Relaxed crystal structures

Mg16HfSn15O48 (R3), relaxed in r2SCANh:
{"group": "R3", "cell": {"a": 10.501, "c": 28.129}, "sites": [["Mg", "3a", 0, 0, 0], ["Mg", "3a", 0, 0, 0.1433], ["Mg", "3a", 0, 0, 0.4994], ["Mg", "3a", 0, 0, 0.6432], ["Mg", "9b", 0.0003, 0.5005, 0.4999], ["Mg", "9b", 0.001, 0.4996, 0.1432], ["Mg", "9b", 0.0006, 0.5008, 0.6434], ["Mg", "9b", 0.1669, 0.8324, 0.333], ["Hf", "3a", 0, 0, 0.3935], ["Sn", "3a", 0, 0, 0.2475], ["Sn", "3a", 0, 0, 0.7477], ["Sn", "3a", 0, 0, 0.8956], ["Sn", "9b", 0.0001, 0.5001, 0.3955], ["Sn", "9b", 0.001, 0.5004, 0.748], ["Sn", "9b", 0.1665, 0.3334, 0.5809], ["Sn", "9b", 0.1667, 0.8332, 0.2288], ["O", "9b", 0.0026, 0.3507, 0.1975], ["O", "9b", 0.0027, 0.3512, 0.6975], ["O", "9b", 0.0031, 0.8512, 0.1973], ["O", "9b", 0.0033, 0.8516, 0.6973], ["O", "9b", 0.0147, 0.8311, 0.0309], ["O", "9b", 0.0151, 0.8306, 0.5306], ["O", "9b", 0.0172, 0.6815, 0.7791], ["O", "9b", 0.0179, 0.1814, 0.2793], ["O", "9b", 0.0179, 0.1816, 0.7792], ["O", "9b", 0.018, 0.6813, 0.2791], ["O", "9b", 0.1517, 0.003, 0.9459], ["O", "9b", 0.1525, 0.0044, 0.446], ["O", "9b", 0.1637, 0.482, 0.2792], ["O", "9b", 0.1643, 0.4819, 0.7794], ["O", "9b", 0.1685, 0.6852, 0.0301], ["O", "9b", 0.1699, 0.6848, 0.5307]]}

Mg15CdSn16O48 (R3), relaxed in r2SCANh:
{"group": "R3", "cell": {"a": 10.53, "c": 28.212}, "sites": [["Mg", "3a", 0, 0, 0], ["Mg", "3a", 0, 0, 0.1435], ["Mg", "3a", 0, 0, 0.5], ["Mg", "9b", 0.0001, 0.4998, 0.6434], ["Mg", "9b", 0.0032, 0.5025, 0.0005], ["Mg", "9b", 0.1663, 0.8326, 0.4763], ["Mg", "9b", 0.1668, 0.3336, 0.8333], ["Cd", "3a", 0, 0, 0.6388], ["Sn", "3a", 0, 0, 0.2479], ["Sn", "3a", 0, 0, 0.396], ["Sn", "3a", 0, 0, 0.748], ["Sn", "3a", 0, 0, 0.8954], ["Sn", "9b", 0.0001, 0.5004, 0.7479], ["Sn", "9b", 0.0023, 0.5023, 0.8954], ["Sn", "9b", 0.1667, 0.3343, 0.7297], ["Sn", "9b", 0.1676, 0.3368, 0.5804], ["O", "9b", 0.0027, 0.1512, 0.1974], ["O", "9b", 0.0025, 0.6512, 0.1967], ["O", "9b", 0.0039, 0.6519, 0.698], ["O", "9b", 0.0141, 0.1826, 0.5321], ["O", "9b", 0.015, 0.1846, 0.031], ["O", "9b", 0.0164, 0.8373, 0.2793], ["O", "9b", 0.0182, 0.3384, 0.7801], ["O", "9b", 0.0191, 0.3374, 0.2793], ["O", "9b", 0.0192, 0.8371, 0.7798], ["O", "9b", 0.1479, 0.6814, 0.2795], ["O", "9b", 0.15, 0.1484, 0.9455], ["O", "9b", 0.1515, 0.1486, 0.4461], ["O", "9b", 0.1557, 0.0014, 0.7002], ["O", "9b", 0.1639, 0.6815, 0.7795], ["O", "9b", 0.1698, 0.4856, 0.5304], ["O", "9b", 0.1708, 0.4852, 0.0311]]}

CaMg15Sn16O48 (R3), relaxed in r2SCANh:
{"group": "R3", "cell": {"a": 10.535, "c": 28.236}, "sites": [["Ca", "3a", 0, 0, 0], ["Mg", "3a", 0, 0, 0.1405], ["Mg", "3a", 0, 0, 0.497], ["Mg", "3a", 0, 0, 0.6405], ["Mg", "9b", 0.0001, 0.5007, 0.4975], ["Mg", "9b", 0.0005, 0.5001, 0.1405], ["Mg", "9b", 0.1663, 0.3336, 0.3304], ["Mg", "9b", 0.1679, 0.8295, 0.9732], ["Sn", "3a", 0, 0, 0.2444], ["Sn", "3a", 0, 0, 0.3926], ["Sn", "3a", 0, 0, 0.745], ["Sn", "3a", 0, 0, 0.8917], ["Sn", "9b", 0.0008, 0.4995, 0.244], ["Sn", "9b", 0.0038, 0.5015, 0.3935], ["Sn", "9b", 0.1662, 0.8305, 0.0783], ["Sn", "9b", 0.1662, 0.8326, 0.2258], ["O", "9b", 0.0013, 0.8516, 0.695], ["O", "9b", 0.0017, 0.1557, 0.9401], ["O", "9b", 0.0029, 0.8514, 0.1944], ["O", "9b", 0.0053, 0.3514, 0.1936], ["O", "9b", 0.0048, 0.3529, 0.6944], ["O", "9b", 0.0147, 0.813, 0.0279], ["O", "9b", 0.0151, 0.8309, 0.5277], ["O", "9b", 0.0176, 0.181, 0.7767], ["O", "9b", 0.0177, 0.6821, 0.7773], ["O", "9b", 0.0192, 0.1815, 0.276], ["O", "9b", 0.0186, 0.6811, 0.2756], ["O", "9b", 0.1514, 0.003, 0.443], ["O", "9b", 0.1636, 0.4819, 0.2761], ["O", "9b", 0.1649, 0.4844, 0.775], ["O", "9b", 0.1704, 0.6861, 0.5272], ["O", "9b", 0.1709, 0.6827, 0.0277]]}

Mg15BeSn16O48 (R3), relaxed in r2SCANh:
{"group": "R3", "cell": {"a": 10.467, "c": 28.2}, "sites": [["Mg", "3a", 0, 0, 0], ["Mg", "3a", 0, 0, 0.1433], ["Mg", "3a", 0, 0, 0.4972], ["Mg", "9b", 0.0003, 0.5007, 0.6434], ["Mg", "9b", 0.0015, 0.5017, 0.4992], ["Mg", "9b", 0.1664, 0.3357, 0.4753], ["Mg", "9b", 0.1679, 0.3402, 0.3331], ["Be", "3a", 0, 0, 0.6155], ["Sn", "3a", 0, 0, 0.248], ["Sn", "3a", 0, 0, 0.394], ["Sn", "3a", 0, 0, 0.7433], ["Sn", "3a", 0, 0, 0.8952], ["Sn", "9b", 0.0004, 0.4977, 0.8942], ["Sn", "9b", 0.0017, 0.5003, 0.247], ["Sn", "9b", 0.1661, 0.8322, 0.0802], ["Sn", "9b", 0.1667, 0.3342, 0.7294], ["O", "9b", 0.0018, 0.158, 0.6992], ["O", "9b", 0.0044, 0.6525, 0.1979], ["O", "9b", 0.0036, 0.6536, 0.6963], ["O", "9b", 0.015, 0.185, 0.529], ["O", "9b", 0.0159, 0.184, 0.0305], ["O", "9b", 0.0182, 0.3362, 0.2784], ["O", "9b", 0.0184, 0.8376, 0.7791], ["O", "9b", 0.0193, 0.3405, 0.7799], ["O", "9b", 0.021, 0.8344, 0.2787], ["O", "9b", 0.1496, 0.0002, 0.1976], ["O", "9b", 0.1507, 0.15, 0.4446], ["O", "9b", 0.154, 0.1492, 0.9456], ["O", "9b", 0.1613, 0.1488, 0.6095], ["O", "9b", 0.1628, 0.6805, 0.7794], ["O", "9b", 0.1691, 0.4847, 0.5307], ["O", "9b", 0.1696, 0.4845, 0.0295]]}

Mg16Sn15GeO48 (R3), relaxed in r2SCANh:
{"group": "R3", "cell": {"a": 10.458, "c": 28.08}, "sites": [["Mg", "3a", 0, 0, 0], ["Mg", "3a", 0, 0, 0.143], ["Mg", "3a", 0, 0, 0.4994], ["Mg", "3a", 0, 0, 0.644], ["Mg", "9b", 0.0004, 0.4996, 0.6433], ["Mg", "9b", 0.165, 0.3339, 0.8332], ["Mg", "9b", 0.1661, 0.8319, 0.3331], ["Mg", "9b", 0.1693, 0.8306, 0.4756], ["Sn", "3a", 0, 0, 0.2476], ["Sn", "3a", 0, 0, 0.3953], ["Sn", "3a", 0, 0, 0.8952], ["Sn", "9b", 0.0009, 0.5007, 0.7475], ["Sn", "9b", 0.0066, 0.5026, 0.3955], ["Sn", "9b", 0.166, 0.3335, 0.5807], ["Sn", "9b", 0.1657, 0.8319, 0.2285], ["Ge", "3a", 0, 0, 0.745], ["O", "9b", 0.0009, 0.6501, 0.1965], ["O", "9b", 0.0039, 0.152, 0.197], ["O", "9b", 0.0037, 0.6527, 0.6972], ["O", "9b", 0.0127, 0.1846, 0.0308], ["O", "9b", 0.0146, 0.1844, 0.5303], ["O", "9b", 0.0152, 0.8501, 0.7764], ["O", "9b", 0.017, 0.8352, 0.2789], ["O", "9b", 0.018, 0.3364, 0.7793], ["O", "9b", 0.0191, 0.3367, 0.2794], ["O", "9b", 0.1448, 0.0018, 0.6985], ["O", "9b", 0.1516, 0.1488, 0.9457], ["O", "9b", 0.1521, 0.1507, 0.4455], ["O", "9b", 0.1618, 0.6844, 0.7795], ["O", "9b", 0.1633, 0.6808, 0.279], ["O", "9b", 0.169, 0.4847, 0.0304], ["O", "9b", 0.1686, 0.485, 0.5306]]}

Mg16TiSn15O48 (R3), relaxed in r2SCANh:
{"group": "R3", "cell": {"a": 10.471, "c": 28.099}, "sites": [["Mg", "3a", 0, 0, 0], ["Mg", "3a", 0, 0, 0.1431], ["Mg", "3a", 0, 0, 0.4979], ["Mg", "3a", 0, 0, 0.6433], ["Mg", "9b", 0.0011, 0.4994, 0.6431], ["Mg", "9b", 0.0014, 0.5004, 0.1431], ["Mg", "9b", 0.0024, 0.5008, 1], ["Mg", "9b", 0.1666, 0.8333, 0.833], ["Ti", "3a", 0, 0, 0.3944], ["Sn", "3a", 0, 0, 0.2477], ["Sn", "3a", 0, 0, 0.7476], ["Sn", "3a", 0, 0, 0.8954], ["Sn", "9b", 0.0004, 0.501, 0.2476], ["Sn", "9b", 0.1662, 0.3335, 0.2288], ["Sn", "9b", 0.1662, 0.8323, 0.7287], ["Sn", "9b", 0.1673, 0.3375, 0.0813], ["O", "9b", 0.0018, 0.85, 0.6973], ["O", "9b", 0.0026, 0.3514, 0.1971], ["O", "9b", 0.0031, 0.3514, 0.6971], ["O", "9b", 0.0031, 0.8513, 0.1972], ["O", "9b", 0.0146, 0.8303, 0.5306], ["O", "9b", 0.0165, 0.6803, 0.7788], ["O", "9b", 0.0171, 0.1816, 0.2791], ["O", "9b", 0.0182, 0.1821, 0.7791], ["O", "9b", 0.0177, 0.6828, 0.2795], ["O", "9b", 0.0176, 0.8296, 0.0305], ["O", "9b", 0.1473, 0.0007, 0.4452], ["O", "9b", 0.152, 0.004, 0.946], ["O", "9b", 0.1634, 0.4821, 0.2793], ["O", "9b", 0.1633, 0.482, 0.779], ["O", "9b", 0.169, 0.6841, 0.5306], ["O", "9b", 0.17, 0.1533, 0.365]]}

Mg16Sn15SiO48 (R3), relaxed in r2SCANh:
{"group": "R3", "cell": {"a": 10.438, "c": 28.059}, "sites": [["Mg", "3a", 0, 0, 0], ["Mg", "3a", 0, 0, 0.1428], ["Mg", "3a", 0, 0, 0.499], ["Mg", "3a", 0, 0, 0.6438], ["Mg", "9b", 0.0006, 0.4995, 0.6433], ["Mg", "9b", 0.1643, 0.3352, 0.8333], ["Mg", "9b", 0.1665, 0.8311, 0.3331], ["Mg", "9b", 0.1706, 0.8278, 0.4747], ["Sn", "3a", 0, 0, 0.2476], ["Sn", "3a", 0, 0, 0.3951], ["Sn", "3a", 0, 0, 0.8949], ["Sn", "9b", 0.0014, 0.5009, 0.7474], ["Sn", "9b", 0.0103, 0.5043, 0.3954], ["Sn", "9b", 0.1651, 0.8309, 0.2283], ["Sn", "9b", 0.1656, 0.3337, 0.5803], ["Si", "3a", 0, 0, 0.7432], ["O", "9b", 0.004, 0.653, 0.697], ["O", "9b", 0.0048, 0.1522, 0.1968], ["O", "9b", 0.0113, 0.1846, 0.0309], ["O", "9b", 0.0131, 0.8584, 0.7741], ["O", "9b", 0.0143, 0.1843, 0.5301], ["O", "9b", 0.0175, 0.6837, 0.5294], ["O", "9b", 0.0165, 0.8346, 0.2787], ["O", "9b", 0.0182, 0.3362, 0.7793], ["O", "9b", 0.0197, 0.337, 0.2794], ["O", "9b", 0.1412, 0.004, 0.6992], ["O", "9b", 0.1516, 0.1489, 0.9455], ["O", "9b", 0.1524, 0.1517, 0.4452], ["O", "9b", 0.1609, 0.6857, 0.7795], ["O", "9b", 0.163, 0.6802, 0.2788], ["O", "9b", 0.1684, 0.4845, 0.0303], ["O", "9b", 0.1683, 0.4852, 0.5302]]}

Mg16ZrSn15O48 (R3), relaxed in r2SCANh:
{"group": "R3", "cell": {"a": 10.504, "c": 28.133}, "sites": [["Mg", "3a", 0, 0, 0], ["Mg", "3a", 0, 0, 0.1433], ["Mg", "3a", 0, 0, 0.4991], ["Mg", "3a", 0, 0, 0.6431], ["Mg", "9b", 0.0004, 0.5006, 0.4999], ["Mg", "9b", 0.0011, 0.4995, 0.1432], ["Mg", "9b", 0.001, 0.5012, 0.6434], ["Mg", "9b", 0.1675, 0.8321, 0.3329], ["Zr", "3a", 0, 0, 0.3926], ["Sn", "3a", 0, 0, 0.2474], ["Sn", "3a", 0, 0, 0.7477], ["Sn", "3a", 0, 0, 0.8955], ["Sn", "9b", 0.0001, 0.5, 0.3955], ["Sn", "9b", 0.0014, 0.5006, 0.7481], ["Sn", "9b", 0.1664, 0.3334, 0.5809], ["Sn", "9b", 0.1666, 0.833, 0.2287], ["O", "9b", 0.0025, 0.3505, 0.1975], ["O", "9b", 0.0026, 0.3513, 0.6975], ["O", "9b", 0.0032, 0.8512, 0.1972], ["O", "9b", 0.0036, 0.8519, 0.6972], ["O", "9b", 0.0145, 0.8314, 0.031], ["O", "9b", 0.0153, 0.8307, 0.5306], ["O", "9b", 0.0173, 0.6817, 0.7791], ["O", "9b", 0.0179, 0.1813, 0.2793], ["O", "9b", 0.0179, 0.1816, 0.7791], ["O", "9b", 0.018, 0.6812, 0.279], ["O", "9b", 0.1517, 0.0031, 0.9459], ["O", "9b", 0.1532, 0.0049, 0.4461], ["O", "9b", 0.1637, 0.482, 0.2792], ["O", "9b", 0.1645, 0.4819, 0.7794], ["O", "9b", 0.1667, 0.6849, 0.03], ["O", "9b", 0.17, 0.6849, 0.5306]]}

Mg15ZnSn16O48 (R3), relaxed in r2SCANh:
{"group": "R3", "cell": {"a": 10.499, "c": 28.124}, "sites": [["Mg", "3a", 0, 0, 0], ["Mg", "3a", 0, 0, 0.1434], ["Mg", "3a", 0, 0, 0.4999], ["Mg", "9b", 0.0002, 0.5002, 0.4999], ["Mg", "9b", 0.167, 0.334, 0.3334], ["Mg", "9b", 0.1669, 0.3338, 0.4765], ["Mg", "9b", 0.1666, 0.8333, 0.9768], ["Zn", "3a", 0, 0, 0.6402], ["Sn", "3a", 0, 0, 0.2479], ["Sn", "3a", 0, 0, 0.3956], ["Sn", "3a", 0, 0, 0.7469], ["Sn", "3a", 0, 0, 0.8955], ["Sn", "9b", 0.0005, 0.5001, 0.8955], ["Sn", "9b", 0.1667, 0.3335, 0.0811], ["Sn", "9b", 0.1665, 0.3338, 0.581], ["Sn", "9b", 0.1667, 0.833, 0.7291], ["O", "9b", 0.0024, 0.153, 0.6978], ["O", "9b", 0.0025, 0.1514, 0.1974], ["O", "9b", 0.0031, 0.6516, 0.1975], ["O", "9b", 0.003, 0.6516, 0.6975], ["O", "9b", 0.015, 0.1844, 0.0308], ["O", "9b", 0.0148, 0.1842, 0.531], ["O", "9b", 0.018, 0.3362, 0.2792], ["O", "9b", 0.0181, 0.3369, 0.7795], ["O", "9b", 0.0179, 0.8362, 0.2792], ["O", "9b", 0.018, 0.8366, 0.7792], ["O", "9b", 0.1516, 0.1488, 0.446], ["O", "9b", 0.1516, 0.1487, 0.9459], ["O", "9b", 0.1623, 0.6814, 0.2795], ["O", "9b", 0.1636, 0.6814, 0.7794], ["O", "9b", 0.1696, 0.4851, 0.0308], ["O", "9b", 0.1696, 0.4851, 0.5307]]}
